Relaxed point defects in AgLuCu3In3Si4S16 (P-4)

Each is one defect in a periodic cell, named by the atoms that it adds and removes. Nearby atoms may have rearranged, and its site needn't be the most stable one. Unless it was free, the lattice is the bulk crystal's, which may come from another functional.

One S vacancy (Ag4Cu12In12Lu4S63Si16, charge +2), relaxed in r2SCAN:
111
Lattice="11.3084 0 0 0 11.3084 0 0 0 19.7892" pbc="T T T"
Lu 8.486 8.516 0.067
S 1.308 1.492 1.54
S 6.909 1.462 1.505
S 10.069 4.088 1.518
S 4.404 4.104 1.566
S 1.302 7.181 1.552
S 6.856 7.197 1.555
S 4.323 9.814 1.573
S 10.111 9.812 1.583
Si 0.023 2.789 2.614
Si 5.679 2.775 2.616
Si 5.616 8.527 2.641
Si 0.043 8.476 2.661
S 7.122 3.969 3.666
S 1.383 4.053 3.697
S 9.92 7.265 3.701
S 7.01 9.705 3.745
S 4.313 1.62 3.787
S 9.99 1.575 3.752
S 4.295 7.246 3.77
S 1.418 9.613 3.856
In 5.818 5.621 4.886
In 11.225 5.587 4.941
Cu 2.799 2.822 5.01
Cu 8.494 8.493 5.033
Cu 8.53 2.785 5.053
In 0.049 11.303 5.093
In 5.664 11.297 5.076
Cu 2.809 8.221 5.236
S 3.965 4.485 6.232
S 7.279 7.009 6.337
S 1.626 1.429 6.424
S 7.27 1.376 6.381
S 9.725 4.257 6.404
S 9.698 9.931 6.376
S 4.01 9.955 6.402
S 1.314 7.063 6.55
Si 3.201 6.293 6.904
Si 8.472 5.637 7.449
Si 2.826 0.037 7.504
Si 8.481 11.304 7.459
S 9.872 1.213 8.529
S 7.096 4.4 8.512
S 9.808 6.92 8.533
S 4.219 1.279 8.575
S 4.207 6.928 8.61
S 1.434 10.135 8.577
S 7.088 10.128 8.575
In 8.488 2.797 9.83
Cu 5.693 5.605 9.846
Cu 5.65 0.064 9.928
In 2.769 8.538 9.908
In 8.425 8.507 9.89
Cu 11.216 11.252 9.866
Cu 10.853 5.96 10.225
In 3.292 2.059 10.725
S 10.074 4.14 11.191
S 4.476 4.196 11.207
S 1.206 7.095 11.217
S 6.823 7.097 11.172
S 10.05 9.829 11.228
S 4.429 9.864 11.211
S 1.068 1.336 11.29
S 6.915 1.492 11.253
Si 5.795 2.957 12.344
Si 5.634 8.464 12.306
Si 11.281 8.468 12.325
Si 11.282 2.829 12.371
S 4.328 1.704 13.343
S 9.89 1.638 13.447
S 1.368 4.063 13.38
S 9.905 7.233 13.384
S 4.254 7.252 13.378
S 1.349 9.673 13.403
S 7.034 9.673 13.359
S 7.121 4.137 13.462
Cu 2.822 2.852 14.7
In 11.29 5.658 14.744
Cu 2.809 8.46 14.71
Cu 8.475 8.467 14.714
In 5.666 11.263 14.694
In 11.284 11.303 14.714
Cu 8.484 2.846 14.805
In 5.65 5.703 14.76
S 1.611 1.371 15.983
S 7.223 1.354 16.029
S 4.049 4.289 16.02
S 1.598 7.019 16.036
S 4.031 9.94 15.985
S 9.686 9.929 16.02
S 9.713 4.304 16.094
S 7.26 7.051 16.065
Si 2.82 0.008 17.093
Si 2.819 5.648 17.126
Si 8.462 11.289 17.119
Si 8.471 5.676 17.167
S 4.126 1.264 18.195
S 9.765 1.258 18.205
S 1.526 4.379 18.227
S 7.162 4.39 18.233
S 4.128 6.917 18.213
S 1.518 10.044 18.181
S 7.186 10.014 18.239
S 9.753 6.939 18.295
Ag 0.012 0.011 19.744
Lu 2.825 8.494 19.747
Ag 5.601 11.254 19.745
Lu 2.844 2.822 19.769
Lu 8.469 2.814 19.764
Ag 5.625 5.638 19.78
Ag 0.025 5.665 19.786

One S vacancy (Ag4Cu12In12Lu4S63Si16, charge -2), loosely relaxed in r2SCAN:
111
Lattice="11.3084 0 0 0 11.3084 0 0 0 19.7892" pbc="T T T"
Lu 2.722 8.509 0.033
Ag 11.218 5.568 0.078
Lu 8.505 8.491 0.118
Ag 0.291 0.639 0.389
Lu 2.551 2.715 0.365
S 10.264 9.861 1.332
S 4.597 3.975 1.353
S 7.074 1.443 1.541
S 4.403 9.751 1.496
S 9.942 4.012 1.565
S 1.247 7.146 1.574
S 6.903 7.165 1.611
Si 11.191 2.3 2.126
Si 5.787 2.762 2.607
Si 11.273 8.507 2.645
Si 5.623 8.476 2.684
S 1.721 3.099 2.793
S 4.433 1.534 3.711
S 9.937 1.507 3.728
S 9.901 7.349 3.673
S 1.388 9.714 3.735
S 7.026 9.682 3.748
S 7.067 4.024 3.754
S 4.259 7.28 3.793
In 0.398 5.379 4.666
Cu 2.806 2.715 4.868
Cu 8.565 2.862 5.063
In 5.655 5.625 5.051
Cu 2.784 8.459 5.129
Cu 8.507 8.474 5.069
In 5.734 11.286 5.113
In 11.3 11.275 5.062
S 3.856 4.34 6.205
S 1.605 1.423 6.336
S 7.34 1.368 6.385
S 9.712 4.279 6.43
S 7.254 6.998 6.379
S 9.712 9.901 6.439
S 4.038 9.988 6.398
S 1.557 7.207 6.594
Si 8.48 5.589 7.442
Si 2.779 5.757 7.433
Si 2.839 0.086 7.453
Si 8.509 11.295 7.503
S 9.86 1.217 8.611
S 4.215 1.292 8.563
S 7.048 4.445 8.596
S 1.454 4.481 8.57
S 4.265 6.809 8.587
S 9.803 6.846 8.597
S 7.106 10.114 8.608
S 1.469 10.21 8.586
In 2.819 8.46 9.729
Cu -0.001 0.035 9.94
Cu 5.621 0.031 9.898
In 2.813 2.89 9.87
In 8.453 2.852 9.852
Cu 11.295 5.667 9.89
In 8.462 8.455 9.89
Cu 5.66 5.635 9.963
S 1.228 1.496 11.242
S 6.853 1.474 11.233
S 10.076 4.202 11.218
S 1.222 7.153 11.177
S 4.394 9.838 11.167
S 10.08 9.863 11.222
S 4.413 4.207 11.281
S 6.848 7.12 11.28
Si 5.633 2.822 12.341
Si 11.297 2.853 12.321
Si 0.018 8.509 12.294
Si 5.597 8.505 12.31
S 4.248 1.612 13.435
S 9.935 1.635 13.43
S 1.363 4.075 13.414
S 9.949 7.289 13.387
S 1.378 9.706 13.434
S 6.955 9.728 13.421
S 6.998 4.032 13.453
S 4.232 7.32 13.459
In 0.01 0.023 14.744
Cu 2.807 2.855 14.75
In 5.618 5.679 14.728
In 11.303 5.685 14.73
Cu 8.469 8.509 14.682
Cu 8.463 2.818 14.765
Cu 2.787 8.513 14.83
In 5.58 11.3 14.785
S 9.693 4.322 16.04
S 7.258 7.052 16.003
S 9.701 9.929 16.014
S 7.241 1.329 16.064
S 1.574 1.43 16.072
S 4.023 4.313 16.066
S 1.572 7.013 16.129
S 3.957 10.009 16.185
Si 8.452 5.684 17.128
Si 2.807 5.634 17.225
Si 8.487 11.273 17.151
Si 2.786 0.138 17.279
S 9.799 1.216 18.219
S 7.122 4.404 18.152
S 9.729 6.913 18.292
S 4.076 6.968 18.278
S 7.208 10.007 18.28
S 4.043 1.417 18.386
S 1.571 4.358 18.38
S 1.448 10.333 18.51
Lu 8.461 2.826 19.692
Ag 5.721 5.756 19.744
Ag 5.651 0.062 19.768

One S vacancy (Ag4Cu12In12Lu4S63Si16, charge +1, atomic moments summing to 0.6 μB), loosely relaxed in r2SCAN:
111
Lattice="11.3084 0 0 0 11.3084 0 0 0 19.7892" pbc="T T T"
Lu 8.528 8.538 0.03
S 6.918 1.463 1.506
S 4.41 4.091 1.545
S 10.069 4.085 1.52
S 1.278 7.185 1.54
S 6.907 7.214 1.488
S 4.353 9.823 1.539
S 1.308 1.505 1.554
S 10.102 9.815 1.597
Si 0.023 2.801 2.641
Si 5.685 2.777 2.622
Si 5.635 8.505 2.595
Si 0.03 8.472 2.679
S 4.289 7.223 3.636
S 7.106 3.994 3.659
S 1.372 4.057 3.724
S 9.928 7.235 3.706
S 7.007 9.682 3.732
S 4.31 1.621 3.773
S 9.981 1.577 3.755
S 1.415 9.61 3.845
In 5.716 5.594 4.905
Cu 2.822 2.849 5.035
Cu 8.509 2.795 5.042
In 11.279 5.622 5.036
Cu 8.489 8.463 5.025
In 0.044 11.285 5.082
In 5.655 11.286 5.055
Cu 2.864 8.223 5.211
S 3.979 4.44 6.298
S 7.244 6.991 6.319
S 1.626 1.411 6.4
S 7.265 1.366 6.364
S 9.693 4.255 6.401
S 4.016 9.948 6.388
S 9.681 9.92 6.369
S 1.322 7.021 6.598
Si 3.367 6.437 6.772
Si 8.439 5.634 7.438
Si 2.831 0.029 7.484
Si 8.47 11.298 7.451
S 9.864 1.204 8.525
S 4.224 1.29 8.534
S 7.078 4.408 8.537
S 9.779 6.917 8.528
S 1.457 10.14 8.595
S 7.074 10.141 8.587
S 4.141 6.833 8.729
In 8.482 2.801 9.812
Cu 5.609 0.083 9.937
Cu 5.695 5.606 9.894
In 2.787 8.497 9.887
In 8.412 8.503 9.879
Cu 11.216 11.251 9.863
Cu 10.838 5.967 10.217
In 3.324 2.023 10.703
S 10.074 4.137 11.184
S 4.475 4.172 11.226
S 1.179 7.105 11.227
S 6.839 7.106 11.213
S 10.039 9.834 11.225
S 4.413 9.869 11.229
S 1.076 1.342 11.275
S 6.916 1.491 11.256
Si 5.635 8.48 12.312
Si 11.267 8.473 12.323
Si 11.29 2.828 12.356
Si 5.792 2.946 12.357
S 9.896 1.64 13.441
S 4.335 1.697 13.375
S 1.369 4.06 13.381
S 9.892 7.248 13.401
S 4.255 7.264 13.386
S 1.34 9.675 13.406
S 7.031 9.688 13.38
S 7.122 4.131 13.471
In 11.285 0 14.707
Cu 2.817 2.851 14.705
In 11.288 5.662 14.729
Cu 2.804 8.467 14.712
Cu 8.467 8.478 14.73
In 5.668 11.272 14.714
Cu 8.492 2.843 14.803
In 5.647 5.706 14.751
S 1.607 1.367 15.99
S 7.238 1.36 16.041
S 4.044 4.298 16.018
S 1.594 7.018 16.031
S 4.029 9.941 15.995
S 9.691 9.94 16.025
S 9.717 4.306 16.088
S 7.256 7.047 16.069
Si 2.819 0.007 17.101
Si 2.816 5.654 17.128
Si 8.475 11.299 17.132
Si 8.475 5.674 17.165
S 4.123 1.278 18.186
S 9.778 1.256 18.228
S 1.525 4.38 18.224
S 7.169 4.392 18.235
S 4.122 6.925 18.214
S 1.522 10.043 18.197
S 7.185 10.021 18.226
S 9.775 6.938 18.267
Ag 5.614 11.283 19.728
Ag 0.028 0.003 19.775
Lu 2.835 2.821 19.774
Lu 8.471 2.819 19.776
Ag 5.62 5.645 19.778
Ag 0.014 5.656 19.787
Lu 2.824 8.491 19.77

One S vacancy (Ag4Cu12In12Lu4S63Si16, charge -1, atomic moments summing to 0.7 μB), loosely relaxed in r2SCAN:
111
Lattice="11.3084 0 0 0 11.3084 0 0 0 19.7892" pbc="T T T"
Lu 2.747 8.518 0.024
Lu 8.498 8.538 0.027
Ag 11.215 5.559 0.066
Ag 0.366 0.635 0.513
Lu 2.51 2.822 0.467
S 4.582 4.034 1.405
S 10.239 9.834 1.37
S 9.916 3.975 1.515
S 4.45 9.73 1.486
S 7.037 1.439 1.556
S 1.263 7.125 1.568
S 6.99 7.169 1.586
Si 11.189 2.342 2.2
Si 5.759 2.763 2.613
Si 0.005 8.494 2.626
Si 5.684 8.457 2.655
S 1.579 3.391 2.971
S 4.378 1.521 3.674
S 9.919 1.487 3.739
S 9.952 7.321 3.717
S 1.4 9.718 3.713
S 7.056 9.681 3.74
S 7.059 4.002 3.761
S 4.31 7.26 3.755
In 0.179 5.455 4.741
Cu 2.789 2.705 4.871
Cu 8.544 2.817 5.056
In 5.661 5.607 5.051
Cu 2.818 8.461 5.062
Cu 8.506 8.462 5.065
In 5.71 11.273 5.077
In 11.299 11.255 5.068
S 3.909 4.265 6.224
S 1.607 1.379 6.339
S 7.308 1.353 6.381
S 9.729 4.278 6.37
S 1.564 7.047 6.36
S 7.265 6.995 6.37
S 4.042 9.946 6.374
S 9.709 9.895 6.438
Si 8.508 5.618 7.438
Si 2.779 5.672 7.393
Si 2.835 0.028 7.45
Si 8.497 11.291 7.498
S 4.201 6.82 8.528
S 4.203 1.244 8.555
S 9.858 1.212 8.594
S 7.099 4.446 8.571
S 1.442 4.454 8.552
S 9.841 6.859 8.578
S 1.464 10.125 8.559
S 7.108 10.099 8.603
In 2.84 8.465 9.816
Cu 0.016 0.01 9.905
Cu 5.634 0.022 9.894
In 8.465 2.836 9.878
In 2.818 2.859 9.862
Cu 0.006 5.667 9.885
Cu 5.646 5.65 9.893
In 8.473 8.454 9.897
S 1.224 1.483 11.221
S 6.854 1.468 11.229
S 4.426 4.201 11.23
S 10.091 4.203 11.208
S 1.227 7.141 11.201
S 6.827 7.128 11.25
S 4.408 9.854 11.193
S 10.097 9.853 11.213
Si 5.635 2.829 12.332
Si 11.307 2.846 12.316
Si 0.019 8.505 12.315
Si 5.612 8.511 12.333
S 4.255 1.624 13.438
S 9.939 1.633 13.419
S 7.001 4.047 13.431
S 1.374 4.065 13.409
S 9.949 7.287 13.4
S 1.383 9.71 13.443
S 6.969 9.74 13.437
S 4.24 7.337 13.479
In 0.016 0.033 14.749
Cu 8.471 2.835 14.745
In 0.008 5.68 14.732
In 5.624 5.68 14.731
Cu 8.485 8.522 14.694
In 5.586 0.01 14.805
Cu 2.807 2.851 14.762
Cu 2.798 8.54 14.857
S 9.701 4.315 16.039
S 7.271 7.057 15.993
S 9.708 9.948 16.031
S 7.261 1.361 16.064
S 1.553 1.452 16.096
S 4.029 4.314 16.069
S 1.585 7.013 16.133
S 3.942 10.063 16.222
Si 8.457 5.684 17.113
Si 2.823 5.64 17.228
Si 8.491 11.297 17.158
Si 2.758 0.179 17.327
S 7.097 4.419 18.118
S 7.157 10.036 18.229
S 9.793 1.187 18.307
S 9.74 6.907 18.284
S 4.095 6.971 18.282
S 1.586 4.366 18.394
S 3.968 1.473 18.48
S 1.433 10.347 18.557
Ag 5.634 0.089 19.746
Lu 8.373 2.817 19.665
Ag 5.744 5.767 19.751

One Lu vacancy (Ag4Cu12In12Lu3S64Si16, charge -3), relaxed in r2SCAN:
111
Lattice="11.3084 0 0 0 11.3084 0 0 0 19.7892" pbc="T T T"
Lu 8.482 2.829 0.017
Lu 8.481 8.482 -0.001
Ag 0.122 0.132 0.076
Ag 5.538 5.526 0.076
S 6.897 1.545 1.54
S 10.066 4.113 1.54
S 1.242 7.164 1.527
S 6.899 7.191 1.528
S 4.415 9.8 1.526
S 10.066 9.773 1.528
S 1.394 1.574 1.591
S 4.265 4.087 1.595
Si 0.072 2.757 2.571
Si 5.585 2.901 2.573
Si 5.661 8.504 2.634
Si 11.304 8.46 2.633
S 4.301 1.615 3.769
S 9.923 1.649 3.758
S 1.357 4.04 3.769
S 7.044 4.005 3.762
S 4.296 7.298 3.761
S 9.939 7.259 3.77
S 1.361 9.667 3.76
S 7.025 9.706 3.771
In 0.002 0.04 4.968
In 5.65 0.037 5.039
Cu 2.829 2.826 5.044
In 0.006 5.617 5.035
In 5.654 5.615 4.968
Cu 8.485 2.826 5.083
Cu 2.828 8.482 5.077
Cu 8.483 8.482 5.072
S 1.611 1.36 6.382
S 7.269 1.374 6.421
S 4.045 4.295 6.381
S 9.697 4.282 6.42
S 1.601 7.025 6.399
S 7.247 7.007 6.372
S 4.055 9.937 6.401
S 9.717 9.956 6.373
Si 2.832 5.659 7.464
Si 8.468 5.657 7.468
Si 2.823 11.304 7.465
Si 8.496 11.306 7.468
S 4.192 1.214 8.575
S 9.86 1.204 8.593
S 1.464 4.44 8.574
S 7.104 4.451 8.592
S 4.198 6.87 8.583
S 9.843 6.871 8.572
S 1.458 10.093 8.584
S 7.12 10.092 8.572
Cu 5.661 0.004 9.88
In 2.827 2.827 9.893
In 8.481 2.827 9.888
Cu 11.302 5.649 9.879
Cu 5.649 5.663 9.906
In 2.827 8.481 9.899
In 8.481 8.481 9.891
Cu 0.006 11.299 9.908
S 1.214 1.465 11.217
S 6.869 1.459 11.207
S 4.44 4.189 11.216
S 10.094 4.194 11.207
S 1.204 7.106 11.201
S 6.871 7.125 11.218
S 10.093 9.836 11.219
S 4.449 9.856 11.2
Si 5.656 2.821 12.327
Si 11.306 2.833 12.328
Si 5.658 8.497 12.325
Si 11.305 8.465 12.328
S 4.288 1.61 13.409
S 9.936 1.601 13.389
S 1.365 4.045 13.409
S 7.027 4.053 13.387
S 9.95 7.244 13.418
S 4.278 7.267 13.369
S 1.376 9.694 13.37
S 7.012 9.719 13.416
In 0.036 0.004 14.747
Cu 2.828 2.83 14.742
Cu 8.482 2.828 14.707
In 5.618 5.65 14.746
Cu 2.828 8.481 14.702
Cu 8.48 8.482 14.713
In 5.615 0.002 14.814
In 0.04 5.653 14.816
S 1.611 1.354 16.019
S 7.294 1.359 16.029
S 4.041 4.305 16.022
S 9.668 4.298 16.029
S 1.652 7.037 16.027
S 7.256 7.022 16.02
S 4.007 9.923 16.026
S 9.704 9.942 16.019
Si 2.896 0.069 17.213
Si 2.757 5.585 17.222
Si 8.461 5.662 17.155
Si 8.501 11.304 17.156
S 4.079 1.391 18.19
S 1.57 4.261 18.194
S 4.112 6.904 18.248
S 1.545 10.061 18.247
S 9.796 1.243 18.261
S 7.167 4.414 18.262
S 9.775 6.904 18.256
S 7.189 10.063 18.259
Ag 5.523 0.122 19.706
Ag 0.127 5.539 19.704
Lu 2.829 8.48 19.774

One Lu vacancy (Ag4Cu12In12Lu3S64Si16, charge -2, atomic moments summing to 0.7 μB), relaxed in r2SCAN:
111
Lattice="11.3084 0 0 0 11.3084 0 0 0 19.7892" pbc="T T T"
Lu 8.482 2.829 0.018
Ag 0.121 0.142 0.09
Ag 5.536 5.514 0.094
S 6.88 1.535 1.525
S 10.083 4.121 1.526
S 1.248 7.17 1.525
S 6.899 7.18 1.522
S 4.409 9.793 1.525
S 10.066 9.784 1.52
S 1.401 1.574 1.612
S 4.257 4.088 1.62
Si 0.07 2.786 2.586
Si 5.587 2.87 2.589
Si 5.659 8.495 2.629
Si 11.306 8.469 2.628
S 9.932 1.641 3.738
S 7.034 4.011 3.742
S 4.3 1.605 3.782
S 1.357 4.049 3.782
S 4.295 7.285 3.754
S 9.939 7.267 3.758
S 1.361 9.679 3.754
S 7.026 9.698 3.758
In 5.655 0.014 5.045
In 11.305 0.028 4.996
In 0.001 5.641 5.044
In 5.66 5.627 4.995
Cu 2.828 2.828 5.052
Cu 8.485 2.826 5.066
Cu 2.828 8.482 5.066
Cu 8.483 8.482 5.067
S 1.607 1.36 6.384
S 7.274 1.366 6.407
S 4.049 4.294 6.383
S 9.69 4.289 6.405
S 1.604 7.03 6.397
S 7.251 7.017 6.377
S 4.052 9.933 6.398
S 9.714 9.947 6.378
Si 2.832 5.66 7.468
Si 8.466 5.66 7.473
Si 2.824 11.302 7.468
Si 8.498 11.303 7.474
S 4.193 1.214 8.571
S 9.861 1.207 8.589
S 1.463 4.44 8.571
S 7.103 4.448 8.588
S 4.198 6.869 8.583
S 9.844 6.87 8.574
S 1.457 10.094 8.583
S 7.12 10.092 8.573
Cu 5.659 0.004 9.88
In 2.827 2.827 9.894
In 8.481 2.827 9.891
Cu 11.305 5.649 9.88
Cu 5.649 5.66 9.906
In 2.827 8.481 9.9
In 8.482 8.481 9.896
Cu 0.005 11.302 9.906
S 1.214 1.464 11.218
S 6.868 1.458 11.207
S 4.44 4.19 11.218
S 10.095 4.196 11.207
S 1.207 7.105 11.205
S 6.869 7.123 11.22
S 10.095 9.839 11.22
S 4.447 9.857 11.205
Si 5.659 2.822 12.323
Si 11.304 2.832 12.323
Si 5.66 8.498 12.323
Si 11.304 8.464 12.323
S 4.289 1.609 13.408
S 9.931 1.603 13.388
S 1.365 4.046 13.408
S 7.032 4.052 13.388
S 9.944 7.249 13.417
S 4.285 7.274 13.387
S 1.37 9.689 13.388
S 7.02 9.714 13.415
In 0.016 0.003 14.739
Cu 2.827 2.828 14.737
Cu 8.482 2.828 14.712
In 5.638 5.651 14.741
Cu 2.828 8.482 14.721
Cu 8.481 8.482 14.721
In 5.63 0.003 14.79
In 0.026 5.652 14.791
S 1.599 1.358 16.01
S 7.285 1.364 16.034
S 4.056 4.296 16.011
S 9.677 4.292 16.034
S 1.645 7.019 16.037
S 7.263 7.02 16.031
S 4.01 9.946 16.037
S 9.699 9.944 16.03
Si 8.494 0.001 17.156
Si 2.867 0.073 17.203
Si 2.787 5.582 17.203
Si 8.468 5.655 17.157
S 4.062 1.404 18.19
S 1.59 4.253 18.189
S 9.794 1.247 18.264
S 7.169 4.409 18.265
S 4.123 6.891 18.253
S 9.787 6.895 18.258
S 1.531 10.071 18.251
S 7.177 10.071 18.26
Ag 5.501 0.112 19.691
Ag 0.151 5.546 19.69
Lu 2.828 8.482 19.766
Lu 8.482 8.482 19.778

One Si vacancy (Ag4Cu12In12Lu4S64Si15, charge -4), relaxed in r2SCAN:
111
Lattice="11.3084 0 0 0 11.3084 0 0 0 19.7892" pbc="T T T"
S 1.276 1.544 1.547
S 6.895 1.529 1.521
S 4.414 4.124 1.523
S 10.031 4.11 1.55
S 1.25 7.194 1.54
S 10.059 9.771 1.541
S 6.929 7.191 1.56
S 4.377 9.766 1.559
Si 0 2.827 2.665
Si 5.654 2.826 2.659
Si 0.001 8.482 2.677
Si 5.652 8.478 2.673
S 9.954 1.59 3.749
S 1.357 4.063 3.748
S 4.3 1.61 3.766
S 7.008 4.041 3.767
S 4.297 7.241 3.758
S 9.953 7.265 3.781
S 1.357 9.697 3.782
S 7.008 9.716 3.756
In -0.001 0 5.144
In 5.677 0.023 5.145
Cu 2.821 2.843 5.057
Cu 8.489 2.809 5.058
In 5.63 5.628 5.146
In 0.003 5.653 5.142
Cu 2.842 8.463 5.069
Cu 8.467 8.498 5.068
S 1.625 1.381 6.375
S 7.287 1.393 6.422
S 4.021 4.259 6.424
S 9.686 4.273 6.373
S 1.654 6.992 6.397
S 7.269 7.01 6.363
S 4.04 9.95 6.364
S 9.654 9.97 6.396
Si 2.843 0.018 7.512
Si 8.467 5.636 7.511
Si 8.493 0.04 7.582
Si 2.815 5.613 7.582
S 9.861 6.942 8.438
S 1.448 10.021 8.441
S 4.146 1.269 8.57
S 7.167 4.38 8.569
S 4.199 6.875 8.597
S 7.111 10.085 8.597
S 9.867 1.211 8.658
S 1.442 4.442 8.66
Cu 5.621 0.048 9.845
Cu 5.695 5.608 9.84
Cu 11.184 5.688 9.879
In 8.509 8.43 9.927
In 2.804 8.531 9.925
Cu 0.131 11.274 9.878
In 2.593 2.73 10.224
In 8.724 2.925 10.224
S 4.472 4.157 11.146
S 6.859 1.482 11.158
S 1.188 7.14 11.154
S 6.854 7.084 11.212
S 10.117 9.828 11.163
S 4.458 9.874 11.212
S 1.296 1.155 11.336
S 9.981 4.537 11.338
Si 5.659 2.82 12.285
Si -0.001 8.481 12.318
Si 5.656 8.479 12.302
S 9.585 1.495 13.289
S 1.834 4.259 13.273
S 4.299 1.646 13.445
S 4.25 7.288 13.384
S 9.973 7.279 13.447
S 1.339 9.679 13.448
S 7.06 9.676 13.381
S 7.006 3.997 13.455
In 11.187 0.218 14.387
In 0.112 5.398 14.356
In 5.709 0.026 14.651
Cu 2.872 2.963 14.743
In 5.58 5.612 14.655
Cu 8.42 2.675 14.755
Cu 2.773 8.438 14.76
Cu 8.524 8.508 14.752
S 1.599 1.385 15.919
S 9.709 4.265 15.916
S 1.551 6.96 16.042
S 7.247 6.997 15.979
S 4.054 9.955 15.983
S 9.745 9.987 16.035
S 7.169 1.344 16.199
S 4.133 4.296 16.216
Si 2.774 0.013 16.997
Si 8.537 5.643 16.994
Si 2.805 5.687 17.128
Si 8.494 11.268 17.122
S 4.057 1.223 18.226
S 7.261 4.426 18.225
S 9.804 6.933 18.152
S 1.502 10.037 18.153
S 9.772 1.234 18.288
S 1.529 4.415 18.302
S 4.086 6.951 18.312
S 7.218 10.004 18.309
Ag 5.704 5.663 19.746
Lu 2.837 2.827 19.76
Lu 8.477 2.822 19.759
Ag 11.231 5.688 19.773
Lu 8.532 8.42 19.767
Lu 2.775 8.543 19.761
Ag 0.069 11.282 19.77
Ag 5.607 11.292 19.75

One Si vacancy (Ag4Cu12In12Lu4S64Si15, charge -3, atomic moments summing to 0.7 μB), relaxed in r2SCAN:
111
Lattice="11.3084 0 0 0 11.3084 0 0 0 19.7892" pbc="T T T"
S 1.271 1.541 1.543
S 6.902 1.532 1.523
S 4.405 4.119 1.524
S 10.036 4.112 1.545
S 1.254 7.195 1.543
S 10.052 9.766 1.542
S 6.919 7.19 1.555
S 4.386 9.771 1.554
Si 0 2.826 2.663
Si 5.654 2.826 2.659
Si -0.001 8.481 2.678
Si 5.652 8.48 2.675
S 4.3 1.606 3.766
S 9.953 1.594 3.757
S 7.007 4.044 3.768
S 1.355 4.058 3.757
S 4.297 7.251 3.773
S 9.953 7.264 3.786
S 1.355 9.698 3.787
S 7.009 9.709 3.771
In -0.001 0.002 5.141
In 5.667 0.015 5.141
Cu 2.824 2.835 5.061
Cu 8.484 2.815 5.062
In 5.638 5.635 5.142
In 0.001 5.651 5.14
Cu 2.833 8.469 5.084
Cu 8.474 8.493 5.082
S 1.62 1.385 6.39
S 7.279 1.39 6.421
S 4.027 4.26 6.422
S 9.688 4.27 6.387
S 1.641 6.998 6.415
S 7.273 7.01 6.388
S 4.033 9.951 6.392
S 9.666 9.964 6.413
Si 2.838 0.026 7.523
Si 8.469 5.629 7.519
Si 8.49 0.038 7.569
Si 2.817 5.613 7.568
S 9.862 6.896 8.507
S 1.445 10.068 8.512
S 4.156 1.271 8.588
S 7.147 4.382 8.578
S 4.196 6.868 8.6
S 7.112 10.093 8.603
S 9.856 1.229 8.651
S 1.451 4.424 8.652
Cu 5.623 0.042 9.865
Cu 0.119 0.061 9.929
Cu 5.687 5.613 9.86
Cu 11.188 5.592 9.927
In 2.802 8.508 9.92
In 8.507 8.45 9.922
In 2.64 2.731 10.175
In 8.664 2.928 10.166
S 6.856 1.475 11.179
S 4.462 4.171 11.173
S 1.186 7.122 11.164
S 6.86 7.093 11.209
S 10.12 9.839 11.17
S 4.449 9.863 11.209
S 1.287 1.234 11.381
S 10.005 4.427 11.375
Si 5.656 2.824 12.295
Si 0.001 8.479 12.309
Si 5.654 8.477 12.297
S 9.72 1.553 13.228
S 1.638 4.137 13.231
S 4.291 1.648 13.44
S 7.018 4.003 13.442
S 4.261 7.277 13.384
S 9.961 7.281 13.427
S 1.353 9.677 13.424
S 7.047 9.678 13.383
In 11.21 0.181 14.423
In 0.109 5.465 14.419
In 5.685 0.017 14.656
Cu 8.528 2.686 14.692
Cu 2.789 2.961 14.696
In 5.619 5.627 14.661
Cu 2.791 8.449 14.742
Cu 8.518 8.507 14.739
S 1.594 1.373 15.938
S 9.721 4.284 15.939
S 1.556 6.975 16.015
S 7.255 7.009 15.991
S 4.054 9.95 15.993
S 9.755 9.986 16.007
S 7.224 1.353 16.107
S 4.091 4.297 16.124
Si 2.783 0.008 17.022
Si 8.53 5.648 17.021
Si 2.802 5.679 17.103
Si 8.509 11.283 17.096
S 4.075 1.234 18.217
S 7.24 4.418 18.215
S 9.797 6.93 18.176
S 1.511 10.036 18.174
S 9.778 1.25 18.26
S 1.53 4.404 18.265
S 4.087 6.937 18.276
S 7.223 10.025 18.267
Ag 5.685 5.66 19.747
Ag 5.627 11.292 19.747
Lu 2.83 2.825 19.756
Lu 8.479 2.826 19.758
Ag 11.263 5.676 19.771
Lu 8.51 8.436 19.765
Lu 2.793 8.527 19.765
Ag 0.041 11.287 19.77
